Relaxed structures: P42/mnm SnO2(100) on I4mm BaSrTi2O6(100) [perovskite (110)]

3 cells of SnO2(100) on 1 of BaSrTi2O6(100), with [01-1] along [010]; the film is strained by +0.8% and −4.0% in the plane and +2.2% along its normal. The learned potential PET-MAD placed the film on the substrate, for up to three pairs of terminations. DFT then relaxed up to 6 Å on each side of the interface, with the rest of the substrate held and the rest of the film rigid, and the same atoms of each slab alone.

The interface (7 Ba, 90 O, 24 Sn, 7 Sr and 14 Ti atoms), relaxed in r2SCAN+rVV10:
142
Lattice="5.5771 0 0 0 7.928 0 0 0 51.84" pbc="T T F"
O 1.207 2.054 6.568
O 4.337 5.779 6.567
Ba 5.574 7.88 7.49
O 2.77 7.865 7.612
Ti 2.512 1.963 7.728
O 2.804 3.895 7.727
Sr 5.548 3.917 7.739
Ti 3.041 5.895 7.736
O 4.341 1.905 8.943
O 1.213 5.858 8.922
O 1.497 1.866 9.217
O 4.062 5.955 9.223
O 5.566 3.871 10.449
Ti 0.052 5.98 10.45
Ti 5.515 1.982 10.453
Ba 2.774 3.931 10.493
O 0.016 7.843 10.46
Sr 2.796 7.917 10.485
O 1.398 1.908 11.855
O 4.179 1.908 11.855
O 1.391 5.872 11.863
O 4.186 5.872 11.863
Ti 2.788 1.984 13.253
O 2.788 3.88 13.253
Sr 0 3.954 13.253
Ti 2.788 5.948 13.253
O 2.788 7.844 13.253
Ba 0 7.895 13.253
O 1.391 5.872 14.644
O 4.186 5.872 14.644
O 1.398 1.908 14.651
O 4.179 1.908 14.651
Ti 0 1.984 16.042
O 0 3.88 16.042
Ba 2.788 3.931 16.042
Ti 0 5.948 16.042
O 0 7.844 16.042
Sr 2.788 7.918 16.042
O 1.398 1.908 17.433
O 4.179 1.908 17.433
O 1.391 5.872 17.44
O 4.186 5.872 17.44
Ti 2.788 1.984 18.83
O 2.788 3.88 18.83
Sr 0 3.954 18.83
Ti 2.788 5.948 18.83
O 2.788 7.844 18.83
Ba 0 7.895 18.83
O 1.409 1.887 20.248
O 4.176 1.891 20.219
O 1.382 5.887 20.199
O 4.164 5.897 20.244
O 5.57 3.873 21.502
Ti 0.023 1.997 21.578
Ba 2.789 3.955 21.615
Ti 5.561 5.946 21.646
O 5.567 7.849 21.64
Sr 2.791 7.881 21.585
O 4.14 2.015 22.988
O 1.417 5.786 22.961
O 1.322 2.016 23.073
O 4.251 5.781 23.098
O 2.728 7.819 24.097
Sr 5.573 3.927 24.19
Ba 0.032 0.003 24.332
Ti 2.878 1.993 24.396
Ti 2.653 6.036 24.511
O 2.73 3.84 24.684
O 4.241 1.585 25.639
O 1.187 6.063 25.632
O 1.767 1.443 26.129
O 3.874 6.525 26.116
O 5.497 3.847 26.526
Sn 3.469 0.48 27.129
Sn 5.457 5.735 27.229
Sn 1.573 3.077 27.313
O 5.221 7.642 28.026
O 3.269 2.313 28.164
O 1.583 4.949 28.153
O 2.382 7.593 28.649
O 0.522 2.291 28.816
O 4.333 5.002 28.796
Sn 0.705 0.442 29.647
Sn 2.633 5.768 29.649
Sn 4.42 3.109 29.655
O 0.924 6.538 30.548
O 4.605 1.239 30.559
O 2.776 3.918 30.588
O 1.836 1.246 31.151
O 5.551 3.895 31.168
O 3.711 6.557 31.157
Sn 3.51 0.46 32.074
Sn 1.651 3.102 32.074
Sn 5.369 5.745 32.074
O 3.294 2.281 33.026
O 1.435 4.923 33.026
O 5.153 7.566 33.026
O 0.505 2.28 33.55
O 4.223 4.923 33.55
O 2.364 7.565 33.55
Sn 0.722 0.46 34.502
Sn 4.44 3.103 34.502
Sn 2.581 5.745 34.502
O 4.654 1.278 35.451
O 2.795 3.921 35.451
O 0.936 6.564 35.451
O 1.865 1.279 35.981
O 0.006 3.922 35.981
O 3.724 6.564 35.981
Sn 3.51 0.46 36.93
Sn 1.651 3.102 36.93
Sn 5.369 5.745 36.93
O 3.294 2.281 37.883
O 1.435 4.923 37.883
O 5.153 7.566 37.883
O 0.505 2.28 38.407
O 4.223 4.923 38.407
O 2.364 7.565 38.407
Sn 0.722 0.46 39.358
Sn 4.44 3.103 39.358
Sn 2.581 5.745 39.358
O 4.627 1.255 40.267
O 2.768 3.897 40.267
O 0.909 6.54 40.267
O 1.836 1.252 40.877
O 5.554 3.895 40.877
O 3.695 6.538 40.877
Sn 3.519 0.464 41.783
Sn 1.66 3.107 41.783
Sn 5.378 5.749 41.783
O 3.377 2.341 42.653
O 1.518 4.984 42.653
O 5.236 7.626 42.653
O 0.64 2.377 43.382
O 4.358 5.02 43.382
O 2.499 7.663 43.382
Sn 0.678 0.424 44.239
Sn 4.396 3.066 44.239
Sn 2.537 5.709 44.239
O 4.826 1.391 45.26
O 2.967 4.034 45.26
O 1.108 6.677 45.26

The strained slab of P42/mnm SnO2(100) alone (48 O and 24 Sn atoms), relaxed in r2SCAN+rVV10:
72
Lattice="5.5771 0 0 0 7.928 0 0 0 33.6" pbc="T T F"
O 2.007 1.381 7.265
O 0.148 4.023 7.265
O 3.866 6.666 7.265
Sn 3.447 0.42 8.279
Sn 1.588 3.063 8.279
Sn 5.306 5.705 8.279
O 3.415 2.378 9.134
O 1.556 5.021 9.133
O 5.274 7.663 9.134
O 0.575 2.341 9.864
O 4.293 4.983 9.864
O 2.434 7.626 9.864
Sn 0.713 0.46 10.734
Sn 4.431 3.103 10.734
Sn 2.572 5.746 10.734
O 4.608 1.249 11.64
O 2.749 3.892 11.641
O 0.89 6.535 11.64
O 1.822 1.251 12.246
O 5.54 3.894 12.246
O 3.681 6.537 12.246
Sn 3.495 0.457 13.157
Sn 1.636 3.099 13.157
Sn 5.354 5.742 13.157
O 3.279 2.278 14.109
O 1.42 4.921 14.109
O 5.138 7.563 14.109
O 0.49 2.277 14.633
O 4.208 4.92 14.633
O 2.349 7.563 14.633
Sn 0.707 0.457 15.585
Sn 4.425 3.1 15.585
Sn 2.566 5.743 15.585
O 4.639 1.276 16.534
O 2.78 3.918 16.534
O 0.921 6.561 16.534
O 1.85 1.276 17.064
O 5.568 3.919 17.064
O 3.709 6.561 17.064
Sn 3.495 0.457 18.013
Sn 1.636 3.099 18.013
Sn 5.354 5.742 18.013
O 3.279 2.278 18.965
O 1.42 4.921 18.965
O 5.138 7.563 18.965
O 0.49 2.277 19.49
O 4.208 4.92 19.49
O 2.349 7.563 19.49
Sn 0.707 0.457 20.441
Sn 4.425 3.1 20.441
Sn 2.566 5.743 20.441
O 4.612 1.252 21.35
O 2.753 3.895 21.35
O 0.894 6.537 21.35
O 1.821 1.25 21.96
O 5.539 3.892 21.96
O 3.68 6.535 21.96
Sn 3.503 0.461 22.866
Sn 1.645 3.104 22.866
Sn 5.363 5.746 22.866
O 3.362 2.338 23.735
O 1.503 4.981 23.735
O 5.221 7.624 23.735
O 0.625 2.375 24.465
O 4.343 5.017 24.465
O 2.484 7.66 24.465
Sn 0.663 0.421 25.322
Sn 4.381 3.064 25.322
Sn 2.522 5.706 25.322
O 4.811 1.389 26.343
O 2.952 4.031 26.343
O 1.093 6.674 26.343
